Relaxed surfaces of MnSiO3 (P-1)

Miller indices refer to the conventional cell with roughly a = 6.7 Å, b = 7.6 Å, c = 16.1 Å, alpha = 92.6°, beta = 96.4°, gamma = 94.1°. A slab's termination, or an adsorbate's site, needn't be the most stable one. Unless it was free, the lattice is the bulk crystal's, which may come from another functional.

A (102) slab (42 Mn, 126 O and 42 Si atoms), relaxed in r2SCAN+U:
210
Lattice="7.6126 0 0 0.581 21.9737 0 0 0 28.8872" pbc="T T F"
Mn 0.443 3.771 6.943
O 7.167 5.509 6.854
O 3.581 15.951 7.237
O 0.205 1.856 7.332
O 1.395 17.665 7.353
O 3.024 10.97 7.462
O 2.242 4.052 7.606
O 6.744 20.431 7.626
O 4.776 4.684 7.652
O 5.283 7.336 7.66
O 6.586 14.996 7.665
Si 5.945 5.817 7.788
Si 2.203 16.402 7.763
O 5 12.807 7.941
Mn 1.279 11.539 8.297
Mn 5.285 16.372 8.314
Mn 7.759 18.883 8.357
Mn 2.859 20.854 8.437
Si 3.511 4.104 8.493
Mn 5.97 9.107 8.499
Si 3.957 11.702 8.538
Si 6.153 13.776 8.571
Si 0.097 1.382 8.823
Si 6.17 21.188 8.922
Mn 3.703 7.317 8.977
O 7.818 9.892 9.14
O 1.64 15.595 9.063
O 4.575 21.497 9.064
O 6.263 0.703 9.207
O 7.348 12.816 9.184
O 1.267 0.359 9.361
O 3.85 2.808 9.412
O 6.312 5.685 9.421
O 4.975 10.708 9.434
O 2.829 12.325 9.549
O 4.381 17.798 9.513
O 3.318 5.377 9.678
O 2.165 19.41 9.657
O 2.614 8.781 9.79
O 5.324 14.605 9.821
O 7.312 17.268 9.784
O 0.113 2.697 9.856
O 6.675 20.19 10.126
O 5.366 8.031 10.243
Si 1.066 8.958 10.17
O 0.359 7.511 10.295
Mn 3.016 1.07 10.411
Si 0.896 16.359 10.351
Si 3.171 18.358 10.398
Si 6.477 6.859 10.515
Mn 5.437 2.752 10.681
Mn 1.837 13.605 10.654
Mn 6.589 11.634 10.802
O 2.184 17.193 11.011
Mn 6.068 18.43 11.036
Mn 4.086 9.633 11.084
Mn 0.855 20.618 11.128
O 1.396 4.597 11.298
Si 2.943 5.077 11.253
Si 0.603 3.168 11.355
Si 4.92 14.61 11.397
O 0.631 15.222 11.471
O 0.985 9.63 11.66
O 3.356 14.513 11.734
O 3.977 18.992 11.706
O 4.526 1.288 11.904
O 1.674 2.109 11.964
O 3.989 4.091 11.97
O 6.424 6.331 12.015
O 3.011 6.504 12.021
O 0.748 12.25 11.971
O 5.723 13.33 12.038
O 6.825 3.327 12.139
O 5.406 16.066 12.053
O 7.848 18.882 12.125
O 2.689 21.217 12.142
O 6.965 0.119 12.277
O 5.854 10.383 12.422
O 3.102 11.025 12.372
Si 1.515 10.919 12.518
Si 5.471 0.34 12.814
Si 3.767 20.225 12.805
O 4.332 8.441 12.995
Mn 2.353 15.944 12.984
O 5.259 20.887 13.024
Mn 0.355 6.956 13.15
Mn 7.496 13.914 13.149
Mn 5.681 4.761 13.168
Mn 1.009 0.609 13.331
Mn 4.648 12.021 13.335
Mn 3.165 2.76 13.472
Si 3.45 7.145 13.462
Si 5.599 9.304 13.605
Si 5.404 16.471 13.669
Si 7.709 18.496 13.659
O 6.155 17.922 13.798
O 2.041 7.581 14.102
O 1.037 10.616 14.061
O 6.75 8.359 14.194
O 3.91 16.592 14.231
O 1.128 17.347 14.169
O 5.662 0.98 14.308
O 3.413 19.67 14.27
O 4.383 6.253 14.435
O 6.307 15.316 14.372
O 7.258 5.482 14.529
O 1.567 14.545 14.457
O 2.546 1.133 14.624
O 7.909 19.818 14.581
O 4.832 3.452 14.721
O 2.042 4.208 14.661
O 6.814 12.434 14.7
O 4.912 10.175 14.831
O 3.91 13.219 14.788
O 7.414 2.874 15.099
Si 5.859 2.3 15.232
Si 0.549 4.326 15.228
Si 0.354 11.491 15.288
Si 2.501 13.652 15.429
Mn 2.788 18.048 15.425
Mn 1.301 8.773 15.559
Mn 4.95 20.189 15.561
Mn 6.07 6.882 15.747
Mn 5.595 13.836 15.743
Mn 7.891 16.045 15.723
Mn 3.6 4.852 15.904
O 1.623 12.354 15.894
O 1.28 21.887 15.864
Si 2.19 0.574 16.087
Si 8.101 20.459 16.074
Si 4.435 9.878 16.374
O 2.848 9.766 16.522
O 7.712 10.415 16.475
O 6.607 20.679 16.613
O 5.717 1.914 16.765
O 0.548 4.729 16.844
O 6.748 17.477 16.757
O 3.846 21.555 16.752
O 0.229 7.466 16.859
O 5.205 8.551 16.927
O 2.939 14.295 16.87
O 7.144 14.467 16.872
O 1.966 16.71 16.924
O 4.285 18.691 16.929
O 1.436 19.513 16.985
O 1.976 1.804 17.189
O 2.597 6.283 17.156
O 4.958 11.175 17.223
O 5.322 5.574 17.419
Si 1.034 6.186 17.498
Si 5.354 17.63 17.537
Si 3.014 15.723 17.636
O 4.562 16.199 17.584
Mn 5.106 0.178 17.762
Mn 1.866 11.159 17.809
Mn 7.499 2.366 17.854
O 3.768 3.603 17.882
Mn 6.972 9.167 18.098
Mn 4.115 7.189 18.236
Mn 0.524 18.052 18.212
Si 7.099 13.94 18.373
Si 2.782 2.438 18.497
Si 5.058 4.435 18.538
Mn 2.944 19.744 18.483
O 0.606 12.775 18.647
O 5.608 13.281 18.598
Si 4.891 11.837 18.718
O 6.893 0.606 18.767
O 5.836 18.092 19.04
O 6.253 3.524 19.103
O 0.633 6.19 19.076
O 3.346 12.019 19.108
O 3.787 1.386 19.239
O 2.645 15.429 19.214
O 3.125 8.466 19.344
O 1.572 2.999 19.382
O 0.986 10.09 19.466
O 7.259 15.116 19.465
O 2.116 18 19.479
O 4.703 20.444 19.517
O 6.221 7.976 19.715
O 5.761 10.894 19.732
O 7.311 20.083 19.674
O 4.318 5.202 19.828
O 1.956 21.273 19.832
Mn 2.264 13.492 19.922
Si 7.973 21.576 19.969
Si 5.862 19.413 20.064
Si 7.418 7.018 20.326
Si 2.002 9.091 20.359
Mn 7.607 11.697 20.387
Si 2.448 16.702 20.398
Mn 3.678 21.901 20.446
Mn 5.803 1.906 20.524
Mn 0.677 4.423 20.585
Mn 4.68 9.247 20.595
O 0.957 7.989 20.955
Si 3.761 4.395 21.131
Si 7.625 14.988 21.098
O 6.987 5.797 21.233
O 0.677 13.47 21.23
O 1.177 16.125 21.232
O 6.804 0.349 21.264
O 3.712 16.749 21.294
O 2.94 9.818 21.434
O 4.571 3.133 21.54
O 5.746 18.95 21.557
O 2.383 4.844 21.658
Mn 5.514 17.033 21.947
O 6.403 15.294 22.032

A (001) slab (14 Mn, 42 O and 14 Si atoms), relaxed in r2SCAN+U:
70
Lattice="6.7299 0 0 -0.6376 7.5858 0 0 0 29.9187" pbc="T T F"
O 5.657 1.885 7.408
Mn 0.853 1.083 7.732
O 0.635 6.755 7.905
Si 4.558 0.91 7.96
O 1.226 3.15 8.117
O 4.174 7.006 8.19
O 3.159 1.575 8.345
O 3.865 4.135 8.614
Mn 5.968 3.667 8.681
Si 2.661 3.121 8.836
Si 0.528 6.508 9.48
Mn 3.924 5.861 9.875
O 0.505 0.409 9.977
O 6.237 5.322 9.967
O 1.925 6.471 10.298
O 2.405 2.96 10.445
O 5.739 2.474 10.522
Si 6.172 1.022 11.058
O 4.311 7.582 11.339
Mn 2.822 0.478 11.589
Mn 6.08 4.085 11.849
Si 2.855 3.558 11.893
O 4.035 4.667 11.872
O 1.512 4.344 12.442
O 0.317 1.123 12.454
O 3.161 2.216 12.72
Mn 4.363 6.434 13.277
O 2.238 6.821 13.298
Si 1.264 5.575 13.525
O -0.333 5.783 13.451
O 6.023 3.07 13.87
Si 6.546 1.56 13.958
O 5.337 0.617 14.511
Mn 3.477 1.647 14.626
O 1.132 1.323 14.913
O 1.552 4.878 14.999
Mn 5.937 4.553 15.286
O 4.078 5.585 15.401
O 3.391 3.132 16.041
Si 2.868 4.642 15.954
Si 1.42 0.625 16.386
O 3.017 0.418 16.461
O -0.192 6.964 16.613
Mn 4.414 7.353 16.635
O 6.252 3.984 17.192
O 1.171 1.857 17.47
O 2.369 5.079 17.458
O 5.378 1.533 18.039
Si -0.171 2.642 18.02
Mn 3.335 2.119 18.057
Mn -0.14 5.722 18.323
O 4.466 6.206 18.576
Si 3.241 5.179 18.856
O 3.671 3.727 19.393
O 0.278 3.238 19.469
O 0.116 7.317 19.614
O 3.171 0.886 19.947
O 2.178 5.797 19.933
Mn 5.481 0.346 20.036
Si 1.514 7.283 20.431
Si 0.019 3.082 21.078
Mn 3.441 2.533 21.244
O 5.545 2.068 21.302
O 6.25 4.63 21.563
O 4.598 6.785 21.722
O 1.453 3.055 21.8
Si 4.852 5.295 21.95
O 1.409 7.037 22.006
Mn 1.826 5.123 22.18
O 3.753 4.321 22.503

A (-111) slab (42 Mn, 126 O and 42 Si atoms, net moment 2 μB), relaxed in r2SCAN+U with the first 105 atoms held:
210
Lattice="9.7294 0 0 2.6073 16.4821 0 0 0 30.4675" pbc="T T F"
O 6.164 12.411 11.484
O 3.736 11.083 11.766
O 10.262 10.414 11.893
O 2.553 5.77 12.02
Mn 6.51 7.394 12.104
O 3.753 13.546 12.069
Mn 7.204 16.061 12.133
O 9.357 0.833 12.17
Si 4.154 5.583 12.186
Si 3.967 9.513 12.179
O 8.496 14.263 12.201
Mn 3.527 15.518 12.239
O 4.368 1.551 12.302
Mn 1.613 7.705 12.26
O 5.569 9.33 12.345
O 7.594 4.679 12.475
O 4.383 4.015 12.605
O 1.956 2.686 12.887
Si 3.561 2.686 13.093
Mn 2.173 12.636 13.11
O 4.908 6.557 13.205
O 7.999 10.95 13.175
Mn 1.024 4.763 13.266
O 9.853 6.678 13.298
Si 9.561 10.563 13.386
Mn 6.981 12.919 13.395
O 10.928 14.479 13.537
Si 9.347 14.697 13.504
O 6.147 14.979 13.517
O 7.059 2.349 13.581
O 3.123 9.282 13.58
O 8.981 16.292 13.769
Si 7.685 3.868 13.895
O 7.408 7.728 13.996
Mn 0.387 1.546 14.061
O 9.705 9.106 14.109
O 10.456 11.622 14.191
O 9.233 3.608 14.323
Si 9.001 7.632 14.272
Mn 6.469 9.892 14.344
O 3.835 15.885 14.311
O 5.54 11.851 14.448
Si 7.021 1.057 14.619
O 3.786 2.602 14.722
O 8.549 13.879 14.71
Si 5.318 15.424 14.813
O 6.795 4.632 14.982
O 8.504 0.597 15.122
Mn 5.865 6.599 15.08
O 3.107 12.878 15.109
O 1.878 4.86 15.237
Si 3.335 8.849 15.154
O 2.63 7.376 15.323
O 4.928 8.755 15.428
Mn 11.951 14.935 15.373
Si 4.654 12.615 15.537
O 3.357 0.189 15.663
O 9.21 7.193 15.844
O 6.192 1.502 15.915
Si 2.99 1.783 15.929
O 1.408 2.002 15.897
O 5.281 14.132 15.852
Mn 5.356 3.558 16.037
Si 2.776 5.917 16.041
O 2.484 9.807 16.125
O 4.34 5.531 16.247
O 7.429 9.928 16.216
Mn 11.313 11.721 16.155
Mn 10.164 3.845 16.324
Si 8.773 13.797 16.339
O 10.378 13.796 16.545
O 7.95 12.468 16.827
O 4.747 11.799 16.954
O 6.767 7.155 17.081
O 7.967 14.931 17.13
Mn 8.811 0.964 17.194
O 3.841 2.218 17.231
Si 8.369 6.969 17.247
Mn 10.724 8.779 17.165
Si 8.181 10.898 17.24
Mn 5.134 0.421 17.3
Mn 5.827 9.09 17.321
O 2.981 15.648 17.262
O 8.582 2.936 17.363
O 9.783 10.715 17.406
O 2.078 6.064 17.536
O 8.597 5.4 17.666
O 6.17 4.071 17.948
Si 7.775 4.071 18.155
O 2.483 12.335 18.236
Mn 6.387 14.022 18.171
Mn 5.238 6.148 18.327
O 9.122 7.943 18.266
O 4.337 8.064 18.359
Si 4.046 11.948 18.447
Mn 11.195 14.304 18.456
O 1.544 3.734 18.642
O 7.337 10.667 18.641
O 5.413 15.864 18.598
Si 3.831 16.082 18.565
O 10.361 16.364 18.578
O 0.858 1.195 18.83
Si 2.169 5.254 18.956
O 1.893 9.113 19.057
O 4.19 10.492 19.17
O 4.107 12.277 7.295
O 4.292 3.124 7.688
O 5.632 5.327 8.292
Si 5.108 12.983 8.35
O 3.144 0.682 8.423
O 3.233 9.707 8.409
Mn 2.702 11.666 8.379
O 6.639 12.459 8.403
O 11.636 13.337 8.538
O 5.048 14.623 8.46
Mn 7.42 10.459 8.593
Mn 5.811 3.581 8.688
Si 3.663 2.17 8.837
O 4.937 7.697 8.83
O 8.763 8.66 8.765
O 2.962 5.977 8.932
Mn 11.061 8.778 8.874
Si 4.533 6.156 9.132
O 9.365 14.505 9.249
O 10.933 10.791 9.309
Mn 8.602 16.381 9.334
Si 4.389 9.096 9.367
Si 5.46 15.877 9.411
O 5.192 1.895 9.54
O 9.133 1.352 9.647
O 5.679 10.009 9.621
O 4.27 12.492 9.708
Si 10.835 14.033 9.742
O 2.608 2.936 9.792
Mn 1.774 4.915 10.05
O 7.144 3.731 10.136
Si 8.779 7.759 10.137
O 8.523 11.442 10.147
Mn 7.702 13.451 10.084
O 6.904 15.45 10.094
O 8.114 6.228 10.273
O 10.401 7.614 10.426
O 11.538 15.28 10.532
Si 10.086 11.355 10.555
O 4.544 16.361 10.637
Mn 1.042 1.946 10.731
Si 8.563 0.417 10.792
O 4.907 5.864 10.753
O 3.51 8.692 10.849
Si 8.212 4.705 10.9
O 10.68 12.831 10.928
O 6.956 0.502 11.024
O 9.774 4.262 10.984
O 7.959 8.549 11.274
Mn 7.028 10.419 11.318
Si 4.56 12.424 11.29
Mn 6.135 2.347 11.479
Mn 4.527 2.92 19.054
O 3.747 4.984 19.275
Si 3.489 9.026 19.334
Mn 10.684 11.255 19.309
O 4.924 12.992 19.278
O 5.368 0.611 19.438
O 9.83 13.147 19.43
Si 1.448 2.451 19.707
O 7.886 3.874 19.796
O 3.102 15.316 19.842
Si 6.873 0.134 19.893
O 6.849 8.673 20.129
O 7.42 14.039 20.142
O 2.953 2.015 20.165
Si 7.507 10.165 20.178
O 1.552 5.922 20.332
O 6.089 6.215 20.255
Mn 10.025 8.13 20.299
O 9.1 10.113 20.453
Mn 6.385 16.253 20.476
Si 8.965 13.759 20.664
O 7.481 1.401 20.754
O 0.56 2.937 20.932
O 5.506 3.255 20.936
O 3.7 8.707 20.914
O 9.497 15.331 20.888
Si 7.094 2.982 20.963
Si 7.008 7.305 21.011
O 8.547 6.863 21.089
O 2.004 11.566 21.216
Mn 5.975 13.037 21.162
Mn 4.745 5.236 21.257
O 6.652 10.974 21.269
Mn 9.079 4.875 21.492
O 5.133 15.042 21.519
Si 3.55 15.359 21.458
Si 3.043 12.529 21.852
O 9.071 12.779 21.934
Si 2.013 5.589 22.044
O 2.688 14.052 22.028
Mn 3.641 2.416 22.116
O 3.141 4.419 22.051
O 10.956 9.026 22.085
Mn 9.948 10.961 22.136
O 0.493 0.169 22.228
Mn 5.122 10.05 22.244
Mn 9.246 1.797 22.256
O 7.864 3.358 22.32
Si 2.756 8.551 22.314
O 4.458 12.071 22.313
O 2.831 6.919 22.484
O 10.436 5.293 22.836
O 3.673 9.349 23.343

A (010) slab (28 Mn, 84 O and 28 Si atoms), relaxed in r2SCAN+U with the first 58 atoms held:
140
Lattice="6.7299 0 0 1.7051 15.9125 0 0 0 29.188" pbc="T T F"
O 7.114 11.71 11.575
Mn 1.013 3.294 11.675
O 5.33 6.481 11.662
O 2.945 13.982 11.712
O 3.181 2.728 11.969
Mn 2.556 15.864 12.237
O 5.69 3.306 12.275
O 7.394 8.49 12.277
Si 6.247 15.101 12.415
O 3.241 0.176 12.586
O 3.072 9.51 12.611
O 1.08 5.187 12.845
Mn 5.34 8.335 12.782
O 5.756 13.602 12.923
Si 6.697 12.223 13.03
Si 2.942 1.673 13.231
O 7.459 15.718 13.317
O 1.34 1.757 13.423
Si 1.849 8.703 13.36
Mn 5.555 5.259 13.499
Mn 3.341 12.906 13.471
O 5.739 11.096 13.733
O 2.471 7.257 13.827
Si 2.137 5.666 13.98
O 7.934 12.63 14.005
Mn 6.027 1.975 14.081
O 3.521 4.86 14.052
O 3.913 1.947 14.469
O 5.702 7.141 14.455
O 1.454 9.427 14.74
O 3.251 14.628 14.719
O 3.636 11.711 15.138
Mn 7.866 14.599 15.109
O 5.96 3.939 15.187
Si 5.021 10.907 15.213
O 4.69 9.315 15.362
O 1.423 5.48 15.462
Mn 3.822 3.667 15.718
Mn 1.599 11.309 15.697
Si 5.308 7.869 15.833
O 5.822 14.817 15.767
O 6.435 0.855 15.873
Si 4.22 14.901 15.958
Si 0.467 4.349 16.161
O 1.409 2.972 16.269
Mn 1.817 8.233 16.412
O 6.076 11.384 16.353
O 2.217 0.485 16.604
O 4.081 7.067 16.582
Si 0.916 1.472 16.777
O 6.491 8.079 16.917
O 1.471 13.267 16.912
Mn 4.608 0.709 16.953
O 3.979 13.846 17.22
O 4.215 2.59 17.476
O 1.827 10.087 17.53
Mn 6.148 13.284 17.516
O 6.775 4.861 17.615
O 3.558 14.121 7.158
O 7.3 7.017 7.362
Mn 1.652 14.335 7.644
O 6.511 3.992 7.723
O 2.571 4.721 7.919
O 5.263 8.719 7.867
O 6.281 14.342 8.026
O 3.751 10.89 8.078
Mn 4.613 4.041 8.243
Si 4.663 14.437 8.24
Mn 2.274 6.694 8.289
Si 6.186 7.464 8.393
Mn 1.817 10.968 8.397
O 0.099 0.237 8.482
O 1.768 2.397 8.481
Si 1.197 3.945 8.469
Si 5.01 10.124 8.629
O 6.427 10.943 8.801
O 2.725 0.036 8.918
O 5.026 6.341 8.884
Si 1.364 0.999 9.158
Mn 4.955 0.401 9.344
O 1.924 12.899 9.391
O 4.492 13.414 9.581
O 4.811 2.317 9.827
O 6.906 7.869 9.777
O 0.976 4.512 10.016
Mn 6.594 12.98 9.957
O 2.12 9.843 10.07
O 2.927 6.936 10.321
O 4.717 9.636 10.33
Si 4.347 6.191 10.402
O 4.105 4.589 10.466
Si 3.155 13.036 10.451
O 1.023 1.262 10.711
Mn 6.941 9.754 10.697
O 6.71 14.933 10.89
Mn 0.94 6.368 10.992
Si 4.527 3.172 11.143
Si 3.315 10.106 11.057
O 3.543 11.688 11.323
O 3.621 4.884 17.863
Si 2.633 13.4 18.045
Si 3.841 6.466 18.136
Mn 6.218 10.187 18.193
O 0.451 1.639 18.3
Mn 6.944 6.808 18.496
O 6.141 15.314 18.48
Si 4.007 3.536 18.737
O 3.052 11.983 18.723
Si 2.811 10.38 18.79
O 2.436 6.927 18.864
O 4.229 9.631 18.868
O 5.035 6.728 19.125
Mn 0.572 3.59 19.225
O 6.179 12.053 19.17
O 6.985 8.695 19.416
O 2.347 14.256 19.359
O 2.67 3.16 19.605
Mn 0.497 0.258 19.849
O 5.239 3.676 19.796
Si 5.796 15.575 20.033
O 2.73 0.624 20.271
O 2.133 10.229 20.307
O 0.724 5.626 20.399
Si 2.144 6.442 20.567
O 5.354 0.427 20.711
Si 5.957 12.624 20.715
O 5.391 14.174 20.703
Mn 5.337 5.602 20.802
Si 0.975 9.105 20.799
Si 2.497 2.138 20.948
Mn 4.889 9.875 20.898
Mn 2.536 12.531 20.946
O 3.403 5.674 21.115
O 0.879 2.232 21.159
O 1.899 7.85 21.327
O 4.585 11.848 21.268
Mn 5.507 2.251 21.535
O 7.371 12.576 21.465
O 6.591 9.553 21.828
O 3.602 2.456 22.028

A (010) slab (42 Mn, 126 O and 42 Si atoms), relaxed in r2SCAN+U with the first 58 atoms held:
210
Lattice="6.7299 0 0 1.7051 15.9125 0 0 0 36.7666" pbc="T T F"
O 4.69 9.315 15.362
O 1.423 5.48 15.462
Mn 3.822 3.667 15.718
Mn 1.599 11.309 15.697
Si 5.308 7.869 15.833
O 5.822 14.817 15.767
O 6.435 0.855 15.873
Si 4.22 14.901 15.958
Si 0.467 4.349 16.161
O 1.409 2.972 16.269
Mn 1.817 8.233 16.412
O 6.076 11.384 16.353
O 2.217 0.485 16.604
O 4.081 7.067 16.582
Si 0.916 1.472 16.777
O 6.491 8.079 16.917
O 1.471 13.267 16.912
Mn 4.608 0.709 16.953
O 3.979 13.846 17.22
O 4.215 2.59 17.476
O 1.827 10.087 17.53
Mn 6.148 13.284 17.516
O 6.775 4.861 17.615
O 3.471 4.909 17.953
Si 2.631 13.371 18.035
Si 3.603 6.539 18.073
Mn 6.373 10.122 18.126
O 2.162 7.212 18.236
O 0.369 1.625 18.274
O 4.356 9.684 18.539
O 6.156 15.279 18.496
Mn 6.876 6.77 18.644
Si 3.892 3.531 18.731
Si 2.916 10.362 18.699
O 3.052 11.992 18.812
O 4.693 6.811 19.241
O 6.476 12.039 19.153
Mn 7.105 3.624 19.253
O 2.308 14.311 19.29
O 2.543 3.057 19.547
Mn 0.213 0.281 19.815
O 5.052 3.635 19.854
O 6.757 8.82 19.856
Si 5.61 15.431 19.993
O 2.603 0.506 20.165
O 2.435 9.839 20.19
O 7.172 5.517 20.423
Mn 4.702 8.664 20.361
O 5.118 13.932 20.502
Si 6.059 12.552 20.609
Si 2.305 2.003 20.809
O 5.116 0.135 20.896
Si 1.211 9.033 20.938
O 0.703 2.087 21.002
Mn 2.703 13.236 21.049
Mn 4.917 5.588 21.077
O 5.101 11.425 21.311
O 1.833 7.587 21.406
O 3.456 14.101 7.156
O 7.311 7.013 7.436
Mn 1.551 14.315 7.644
O 6.497 4.033 7.663
O 2.578 4.696 7.887
O 5.292 8.722 7.85
O 3.751 10.89 7.961
O 6.183 14.329 8.017
Mn 4.615 4.067 8.232
Mn 2.326 6.681 8.242
Si 4.566 14.411 8.233
Mn 1.823 10.969 8.345
O 1.69 2.386 8.433
Si 1.176 3.955 8.414
Si 6.187 7.482 8.447
O 6.726 0.234 8.472
Si 5.034 10.173 8.534
O 6.45 10.995 8.676
O 2.634 0.025 8.886
O 5.018 6.354 8.924
Si 1.28 0.991 9.109
Mn 4.844 0.403 9.335
O 1.846 12.894 9.39
O 4.394 13.401 9.585
O 4.753 2.355 9.778
O 6.86 7.885 9.857
Mn 6.507 12.953 9.912
O 0.958 4.521 9.964
O 2.114 9.861 10.046
O 4.755 9.77 10.21
O 2.873 6.936 10.265
Si 4.306 6.235 10.436
Si 3.056 13.045 10.468
O 4.096 4.625 10.55
O 0.976 1.269 10.669
Mn 6.941 9.755 10.744
O 6.541 14.928 10.876
Mn 0.951 6.364 10.984
Si 3.358 10.105 10.985
Si 4.507 3.166 11.134
O 3.434 11.697 11.365
Mn 1.022 3.236 11.535
O 6.941 11.727 11.552
O 5.204 6.634 11.72
O 2.814 14.036 11.692
O 3.184 2.664 11.969
Mn 0.791 0.008 12.222
O 5.705 3.249 12.23
O 3.299 9.291 12.437
Si 6.143 15.082 12.417
O 7.397 8.631 12.453
O 3.146 0.143 12.667
O 1.057 5.225 12.815
Mn 5.379 8.331 12.891
Si 6.634 12.222 13.038
O 5.671 13.583 12.976
Si 2.907 1.669 13.26
O 7.396 15.687 13.272
O 1.308 1.79 13.44
Mn 5.543 5.233 13.438
Si 1.994 8.693 13.359
Mn 3.308 12.945 13.45
O 5.734 11.042 13.739
O 2.525 7.214 13.782
O 3.505 4.82 14.032
Si 2.128 5.637 13.965
O 7.9 12.61 13.98
Mn 6.01 1.99 14.065
O 3.899 1.942 14.484
O 5.721 7.107 14.486
O 1.74 9.456 14.741
O 3.229 14.624 14.736
O 3.639 11.733 15.129
Mn 7.852 14.618 15.087
O 5.96 3.953 15.178
Si 5.008 10.915 15.222
Si 1.513 5.988 21.549
O 2.881 5.168 21.639
O 7.297 12.946 21.592
Mn 5.404 2.286 21.681
O 3.297 2.28 22.03
O 4.781 7.441 22.034
O 7.526 9.79 22.287
O 2.627 14.962 22.281
O 3.015 12.081 22.736
Mn 7.246 14.914 22.703
O 5.358 4.29 22.79
Si 4.393 11.266 22.806
O 0.791 5.864 23.034
O 3.997 9.687 22.985
Mn 3.218 3.959 23.316
Mn 7.705 11.664 23.336
O 5.217 15.111 23.329
Si 4.526 8.209 23.414
O 5.86 1.216 23.495
Si 3.618 15.234 23.508
Si 6.622 4.68 23.732
O 0.856 3.32 23.795
Mn 1.141 8.567 23.883
O 5.461 11.675 23.96
O 1.675 0.848 24.1
O 3.22 7.613 24.338
O 5.849 8.274 24.324
Si 0.382 1.82 24.35
Mn 4.03 0.983 24.544
O 7.547 13.651 24.532
O 3.338 14.24 24.798
O 3.713 2.867 25.072
O 1.315 10.264 25.052
O 6.312 5.175 25.217
Mn 5.502 13.674 25.231
O 3.092 5.206 25.401
Si 2.014 13.735 25.631
Si 3.162 6.796 25.79
Mn 5.573 10.517 25.776
O 6.712 1.972 25.891
Mn 6.308 7.138 26.03
O 5.549 15.638 26.099
O 2.423 12.275 26.216
Si 3.469 3.857 26.297
Si 2.216 10.666 26.334
O 3.648 9.961 26.5
O 1.763 7.121 26.564
O 4.404 7.037 26.732
Mn 6.751 3.946 26.848
O 5.561 12.375 26.797
O 6.395 9.009 26.918
O 1.764 14.548 26.985
O 2.131 3.5 27.178
Mn 6.7 0.586 27.435
O 4.679 4.009 27.375
Si 3.537 0 27.66
O 1.508 10.545 27.847
O 2.182 0.965 27.883
O 6.796 5.902 28.103
Si 1.485 6.721 28.241
O 4.819 0.76 28.299
Si 7.07 9.416 28.326
Si 5.341 12.944 28.346
O 4.831 14.514 28.328
Mn 4.696 5.924 28.433
Si 1.956 2.493 28.533
Mn 4.208 10.216 28.518
Mn 1.899 12.835 28.535
O 0.339 2.577 28.747
O 2.768 6 28.812
O 1.235 8.175 28.922
O 3.943 12.202 28.876
Mn 4.97 2.601 29.114
O 6.75 12.868 29.1
O 5.947 9.885 29.336
O 3.066 2.806 29.609
